Relaxed structures: P-4m2 AlGaAs2(100) [zincblende (110)] on Cmcm BaCu4S3(011)

3 cells of AlGaAs2(100) on 1 of BaCu4S3(011), with [010] along [100]; the film is strained by +2.7% and −1.7% in the plane and −0.6% along its normal. The learned potential PET-MAD placed the film on the substrate, for up to three pairs of terminations. DFT then relaxed up to 6 Å on each side of the interface, with the rest of the substrate held and the rest of the film rigid, and the same atoms of each slab alone.

The interface (18 Al, 36 As, 12 Ba, 48 Cu, 18 Ga and 36 S atoms), relaxed in r2SCAN+rVV10:
168
Lattice="3.9271 0 0 0 17.4727 0 0 0 60.48" pbc="T T F"
S 3.926 16.684 6.531
S 1.961 13.079 6.587
Cu 1.958 15.527 6.611
Cu 3.924 14.066 6.707
S 0.043 3.868 6.998
Cu 0.033 6.077 7.187
Cu 2.007 4.534 7.729
Ba 1.966 1.136 8.052
S 0.027 7.955 8.25
Ba 1.986 10.475 8.369
Cu 1.956 13.907 8.715
Cu 0.002 15.836 8.669
Cu 1.991 6.909 8.858
Cu 0.062 4.926 9.313
S 0.017 12.422 9.775
S 1.965 15.871 9.818
S 0.005 1.511 10.48
S 2.015 5.187 10.561
Cu 1.98 12.669 11.03
Cu 3.885 3.587 11.28
Cu 0.01 10.682 11.267
S 1.973 9.51 11.403
Cu 1.964 1.686 11.609
Ba 0 7.228 12.166
Ba 0 16.042 12.221
Cu 1.964 4.112 12.778
S 1.964 13.684 13.013
Cu 0 12.591 13.141
Cu 1.964 10.878 13.224
Cu 0 2.18 13.251
S 1.964 0.769 13.775
S 0 4.357 13.851
S 1.964 7.269 14.653
S 0 10.856 14.729
Cu 0 0.747 15.279
Cu 1.964 9.445 15.252
Cu 1.964 16.507 15.362
S 0 15.414 15.49
Cu 0 7.514 15.726
Ba 1.964 4.397 16.338
Ba 1.964 13.056 16.283
Cu 0 9.939 16.895
S 0 2.039 17.131
Cu 1.964 0.946 17.258
Cu 0 16.706 17.341
Cu 1.964 8.008 17.368
S 0 6.597 17.892
S 1.964 10.184 17.968
S 0 13.096 18.77
S 1.964 16.683 18.846
Cu 1.964 6.575 19.397
Cu 0 15.273 19.369
Cu 0 4.862 19.48
S 1.964 3.768 19.607
Cu 1.964 13.341 19.843
Ba 0 1.411 20.4
Ba 0 10.225 20.455
Cu 1.964 15.767 21.012
S 1.964 7.867 21.248
Cu 0 6.774 21.375
Cu 1.964 5.06 21.458
Cu 0 13.835 21.486
S 1.964 12.425 22.009
S 0 16.012 22.085
S 1.964 1.451 22.887
S 0 5.038 22.963
Cu 1.964 3.627 23.487
Cu 0 12.402 23.514
Cu 1.964 10.689 23.597
S 0 9.596 23.724
Cu 0 1.696 23.96
Ba 1.964 7.238 24.517
Ba 1.964 16.052 24.572
Cu 0.01 4.137 25.131
Cu 1.998 12.757 25.275
S 0.006 13.865 25.256
Cu 1.982 2.219 25.619
Cu 3.545 10.611 25.667
S 3.903 0.795 26.186
S 1.974 4.395 26.265
S 1.623 11.056 26.676
Cu 1.887 0.481 27.472
S 3.887 7.639 27.46
Cu 3.81 16.26 27.539
Cu 2.616 9.471 27.938
S 1.843 15.289 27.942
Cu 1.934 7.017 28.399
Ba 3.78 12.846 28.406
Ba 0.048 3.426 28.569
Cu 0.587 8.93 29.405
S 2.035 0.864 29.659
S 1.944 10.754 29.835
Cu 1.146 16.237 29.938
S 2.062 5.415 30.092
Cu 0.082 6.671 30.322
Cu 0.069 1.027 30.673
As 0.169 14.583 31.576
As 0.151 8.491 31.91
Al 2.12 9.922 31.91
As 0.096 2.938 32.062
Al 2.059 4.334 32.132
Al 2.155 15.917 32.18
As 2.195 11.643 33.747
Ga 0.245 13.126 33.777
As 2.121 0.043 33.985
Ga 0.152 1.502 33.986
As 2.103 5.836 34.029
Ga 0.143 7.257 33.988
As 0.182 14.53 35.842
Al 2.127 4.364 35.95
As 0.182 8.789 35.908
Al 2.151 10.264 35.855
Al 2.142 16.003 35.926
As 0.166 2.917 35.966
As 2.142 0.007 37.899
Ga 0.177 1.48 37.899
As 2.142 5.831 37.899
Ga 0.177 7.304 37.899
As 2.142 11.655 37.899
Ga 0.177 13.128 37.899
As 0.179 2.936 39.885
Al 2.142 4.391 39.885
As 0.179 8.76 39.885
Al 2.142 10.215 39.885
As 0.179 14.584 39.885
Al 2.142 16.04 39.885
As 2.142 0.007 41.871
Ga 0.177 1.48 41.871
As 2.142 5.831 41.871
Ga 0.177 7.304 41.871
As 2.142 11.655 41.871
Ga 0.177 13.128 41.871
As 0.179 2.936 43.857
Al 2.142 4.391 43.857
As 0.179 8.76 43.857
Al 2.142 10.215 43.857
As 0.179 14.584 43.857
Al 2.142 16.04 43.857
As 2.142 0.007 45.843
Ga 0.177 1.48 45.842
As 2.142 5.831 45.843
Ga 0.177 7.304 45.842
As 2.142 11.655 45.843
Ga 0.177 13.128 45.842
As 0.179 2.936 47.828
Al 2.142 4.391 47.829
As 0.179 8.76 47.828
Al 2.142 10.215 47.829
As 0.179 14.584 47.828
Al 2.142 16.04 47.829
Ga 0.182 1.465 49.791
As 2.146 5.809 49.834
Ga 0.182 7.29 49.791
As 2.146 11.633 49.834
Ga 0.182 13.114 49.791
As 2.146 17.457 49.834
As 0.184 2.947 51.776
As 0.184 8.771 51.776
As 0.184 14.595 51.776
Al 2.149 4.406 51.894
Al 2.149 10.231 51.894
Al 2.149 16.055 51.894
Ga 0.181 1.063 53.294
Ga 0.181 6.887 53.294
Ga 0.181 12.711 53.294
As 2.146 5.692 53.998
As 2.146 11.516 53.998
As 2.146 17.341 53.998

The strained slab of P-4m2 AlGaAs2(100) [zincblende (110)] alone (18 Al, 36 As and 18 Ga atoms), relaxed in r2SCAN+rVV10:
72
Lattice="3.9271 0 0 0 17.4727 0 0 0 35.84" pbc="T T F"
As 0.173 2.746 6.773
As 0.174 8.57 6.774
As 0.174 14.395 6.772
Al 2.136 3.957 7.452
Al 2.137 9.782 7.453
Al 2.137 15.606 7.451
Ga 0.175 1.485 8.897
Ga 0.175 7.309 8.898
Ga 0.175 13.134 8.896
As 2.139 0.013 8.981
As 2.139 5.837 8.982
As 2.139 11.662 8.982
As 0.176 2.891 10.949
As 0.175 8.716 10.949
As 0.176 14.539 10.949
Al 2.14 4.37 10.98
Al 2.139 10.194 10.98
Al 2.139 16.019 10.98
Ga 0.175 1.468 12.956
As 2.14 5.819 12.956
Ga 0.175 7.293 12.956
As 2.14 11.644 12.956
Ga 0.175 13.117 12.956
As 2.14 17.468 12.956
As 0.177 2.924 14.942
Al 2.14 4.38 14.942
As 0.177 8.748 14.942
Al 2.14 10.204 14.942
As 0.177 14.573 14.942
Al 2.14 16.028 14.942
Ga 0.175 1.468 16.928
As 2.14 5.819 16.928
Ga 0.175 7.293 16.928
As 2.14 11.644 16.928
Ga 0.175 13.117 16.928
As 2.14 17.468 16.928
As 0.177 2.924 18.914
Al 2.14 4.38 18.914
As 0.177 8.748 18.914
Al 2.14 10.204 18.914
As 0.177 14.573 18.914
Al 2.14 16.028 18.914
Ga 0.175 1.468 20.9
As 2.14 5.819 20.9
Ga 0.175 7.293 20.9
As 2.14 11.644 20.9
Ga 0.175 13.117 20.9
As 2.14 17.468 20.9
As 0.177 2.924 22.886
Al 2.14 4.38 22.886
As 0.177 8.748 22.886
Al 2.14 10.204 22.886
As 0.177 14.573 22.886
Al 2.14 16.028 22.886
Ga 0.18 1.454 24.849
Ga 0.18 7.278 24.849
Ga 0.18 13.102 24.849
As 2.144 5.797 24.891
As 2.144 11.622 24.891
As 2.144 17.446 24.891
As 0.182 2.935 26.833
As 0.182 8.759 26.833
As 0.182 14.584 26.833
Al 2.147 4.395 26.951
Al 2.147 10.219 26.951
Al 2.147 16.043 26.951
Ga 0.179 1.052 28.352
Ga 0.179 6.876 28.352
Ga 0.179 12.7 28.352
As 2.144 5.681 29.056
As 2.144 11.505 29.056
As 2.144 17.329 29.056

The interface (18 Al, 36 As, 12 Ba, 48 Cu, 18 Ga and 36 S atoms), relaxed in r2SCAN+rVV10:
168
Lattice="3.9271 0 0 0 17.4727 0 0 0 60.48" pbc="T T F"
S 3.926 16.684 6.527
S 1.961 13.079 6.583
Cu 1.958 15.527 6.607
Cu 3.924 14.066 6.703
S 0.043 3.868 6.994
Cu 0.033 6.077 7.183
Cu 2.007 4.534 7.725
Ba 1.966 1.136 8.048
S 0.027 7.955 8.246
Ba 1.986 10.475 8.365
Cu 1.956 13.907 8.711
Cu 0.002 15.836 8.666
Cu 1.991 6.909 8.854
Cu 0.062 4.926 9.31
S 0.017 12.422 9.772
S 1.965 15.871 9.814
S 0.005 1.511 10.476
S 2.015 5.187 10.557
Cu 1.98 12.669 11.026
Cu 3.885 3.587 11.276
Cu 0.01 10.682 11.263
S 1.973 9.51 11.4
Cu 1.964 1.686 11.605
Ba 0 7.228 12.162
Ba 0 16.042 12.217
Cu 1.964 4.112 12.774
S 1.964 13.684 13.01
Cu 0 12.591 13.137
Cu 0 2.18 13.247
Cu 1.964 10.878 13.22
S 1.964 0.769 13.771
S 0 4.357 13.847
S 1.964 7.269 14.649
S 0 10.856 14.725
Cu 1.964 9.445 15.248
Cu 0 0.747 15.275
Cu 1.964 16.507 15.358
S 0 15.414 15.486
Cu 0 7.514 15.722
Ba 1.964 4.397 16.334
Ba 1.964 13.056 16.279
Cu 0 9.939 16.891
S 0 2.039 17.127
Cu 1.964 0.946 17.254
Cu 0 16.706 17.337
Cu 1.964 8.008 17.364
S 0 6.597 17.888
S 1.964 10.184 17.964
S 0 13.096 18.766
S 1.964 16.683 18.842
Cu 1.964 6.575 19.393
Cu 0 15.273 19.366
Cu 0 4.862 19.476
S 1.964 3.768 19.603
Cu 1.964 13.341 19.839
Ba 0 1.411 20.396
Ba 0 10.225 20.451
Cu 1.964 15.767 21.008
S 1.964 7.867 21.244
Cu 0 6.774 21.372
Cu 1.964 5.06 21.455
Cu 0 13.835 21.482
S 1.964 12.425 22.005
S 0 16.012 22.081
S 1.964 1.451 22.883
S 0 5.038 22.959
Cu 1.964 3.627 23.483
Cu 0 12.402 23.51
Cu 1.964 10.689 23.593
S 0 9.596 23.721
Cu 0 1.696 23.956
Ba 1.964 7.238 24.513
Ba 1.964 16.052 24.568
Cu 3.922 4.134 25.127
Cu 1.929 12.756 25.274
S 3.921 13.863 25.252
Cu 1.941 2.217 25.612
Cu 0.388 10.604 25.665
S 0.033 0.783 26.18
S 1.96 4.392 26.255
S 2.309 11.05 26.67
S 0.057 7.632 27.428
Cu 2.04 0.482 27.457
Cu 0.118 16.253 27.562
Cu 1.331 9.461 27.939
S 2.087 15.277 27.956
Cu 2.009 7.008 28.377
Ba 0.157 12.824 28.4
Ba 3.89 3.45 28.574
Cu 3.366 8.915 29.385
S 1.929 0.867 29.645
S 2 10.733 29.819
Cu 2.736 16.213 29.967
S 1.879 5.424 30.087
Cu 3.857 6.648 30.298
Cu 3.895 1.007 30.651
As 3.775 14.583 31.586
As 3.78 8.474 31.878
Ga 1.805 9.911 31.949
As 3.856 2.913 32.038
Ga 1.893 4.298 32.182
Ga 1.785 15.903 32.234
Al 3.701 13.132 33.738
As 1.749 11.646 33.755
As 1.829 0.035 34.009
Al 3.798 1.494 33.972
As 1.843 5.839 34.037
Al 3.804 7.261 33.965
Ga 1.795 10.261 35.85
As 3.764 14.51 35.83
Ga 1.821 4.356 35.949
As 3.764 8.785 35.898
Ga 1.806 15.977 35.941
As 3.782 2.912 35.957
As 1.808 0.008 37.89
Al 3.77 1.463 37.89
As 1.808 5.832 37.89
Al 3.77 7.287 37.89
As 1.808 11.656 37.89
Al 3.77 13.111 37.89
As 3.77 2.903 39.876
Ga 1.806 4.376 39.876
As 3.77 8.727 39.876
Ga 1.806 10.2 39.876
As 3.77 14.551 39.876
Ga 1.806 16.024 39.876
As 1.808 0.008 41.862
Al 3.77 1.463 41.862
As 1.808 5.832 41.862
Al 3.77 7.287 41.862
As 1.808 11.656 41.862
Al 3.77 13.111 41.862
As 3.77 2.903 43.847
Ga 1.806 4.376 43.847
As 3.77 8.727 43.847
Ga 1.806 10.2 43.847
As 3.77 14.551 43.847
Ga 1.806 16.024 43.847
As 1.808 0.008 45.833
Al 3.77 1.463 45.834
As 1.808 5.832 45.833
Al 3.77 7.287 45.834
As 1.808 11.656 45.833
Al 3.77 13.111 45.834
As 3.77 2.903 47.819
Ga 1.806 4.376 47.819
As 3.77 8.727 47.819
Ga 1.806 10.2 47.819
As 3.77 14.551 47.819
Ga 1.806 16.024 47.819
Al 3.771 1.45 49.794
As 1.808 5.802 49.818
Al 3.771 7.274 49.794
As 1.808 11.627 49.818
Al 3.771 13.098 49.794
As 1.808 17.451 49.818
As 3.776 2.92 51.781
As 3.776 8.744 51.781
As 3.776 14.568 51.781
Ga 1.814 4.392 51.871
Ga 1.814 10.216 51.871
Ga 1.814 16.04 51.871
Al 3.77 1.048 53.322
Al 3.77 6.872 53.322
Al 3.77 12.696 53.322
As 1.807 5.66 53.991
As 1.807 11.484 53.991
As 1.807 17.309 53.991

The strained slab of P-4m2 AlGaAs2(100) [zincblende (110)] alone (18 Al, 36 As and 18 Ga atoms), relaxed in r2SCAN+rVV10:
72
Lattice="3.9271 0 0 0 17.4727 0 0 0 35.84" pbc="T T F"
As 3.779 2.763 6.781
As 3.779 8.587 6.78
As 3.779 14.411 6.782
Ga 1.815 3.958 7.485
Ga 1.816 9.782 7.485
Ga 1.815 15.607 7.486
Al 3.78 1.48 8.89
Al 3.78 7.304 8.889
Al 3.78 13.128 8.89
As 1.816 0.015 9.001
As 1.816 5.84 9
As 1.817 11.663 9
As 3.781 2.885 10.946
As 3.781 8.709 10.946
As 3.781 14.533 10.946
Ga 1.817 4.36 10.989
Ga 1.817 10.184 10.989
Ga 1.817 16.008 10.989
As 1.817 0.001 12.953
Al 3.779 1.456 12.953
As 1.817 5.825 12.953
Al 3.779 7.28 12.953
As 1.817 11.649 12.953
Al 3.779 13.105 12.953
As 3.779 2.896 14.938
Ga 1.814 4.369 14.938
As 3.779 8.72 14.938
Ga 1.814 10.193 14.938
As 3.779 14.544 14.938
Ga 1.814 16.018 14.938
As 1.817 0.001 16.924
Al 3.779 1.456 16.924
As 1.817 5.825 16.924
Al 3.779 7.28 16.924
As 1.817 11.649 16.924
Al 3.779 13.105 16.924
As 3.779 2.896 18.91
Ga 1.814 4.369 18.91
As 3.779 8.72 18.91
Ga 1.814 10.193 18.91
As 3.779 14.544 18.91
Ga 1.814 16.018 18.91
As 1.817 0.001 20.896
Al 3.779 1.456 20.896
As 1.817 5.825 20.896
Al 3.779 7.28 20.896
As 1.817 11.649 20.896
Al 3.779 13.105 20.896
As 3.779 2.896 22.882
Ga 1.814 4.369 22.882
As 3.779 8.72 22.882
Ga 1.814 10.193 22.882
As 3.779 14.544 22.882
Ga 1.814 16.018 22.882
Al 3.78 1.443 24.857
As 1.817 5.796 24.881
Al 3.78 7.268 24.857
As 1.817 11.62 24.881
Al 3.78 13.092 24.857
As 1.817 17.444 24.881
As 3.785 2.913 26.844
As 3.785 8.737 26.844
As 3.785 14.561 26.844
Ga 1.823 4.385 26.933
Ga 1.823 10.209 26.933
Ga 1.823 16.033 26.933
Al 3.778 1.041 28.385
Al 3.778 6.865 28.385
Al 3.778 12.689 28.385
As 1.816 5.653 29.054
As 1.816 11.478 29.054
As 1.816 17.302 29.054
